Relaxed surfaces of IrAl (Pm-3m)

Miller indices refer to the conventional cell with roughly a = 3.0 Å. A slab's termination, or an adsorbate's site, needn't be the most stable one. Unless it was free, the lattice is the bulk crystal's, which may come from another functional.

A (110) slab with CO added as an adsorbate (Al8CIr8O), relaxed in RPBE with the first 8 atoms held:
18
Lattice="3.0311 4.2866 0 -3.0311 4.2866 0 0 0 20.7499" pbc="T T F"
Al -1.516 2.143 5.817
Al 1.516 2.143 5.817
Ir 0 0 6.001
Ir 0 4.287 6.001
Al -1.516 4.287 8.031
Al 1.516 4.287 8.031
Ir 0 2.143 8.098
Ir 0 6.43 8.098
Al -1.495 2.143 10.206
Al 1.494 2.143 10.207
Ir 0 4.34 10.183
Ir 0 8.52 10.183
Ir -0.002 2.143 12.236
Al -1.517 4.287 12.36
Al 1.514 4.286 12.36
Ir -0.001 6.43 12.488
C 0.001 6.432 14.362
O 0.005 6.436 15.525
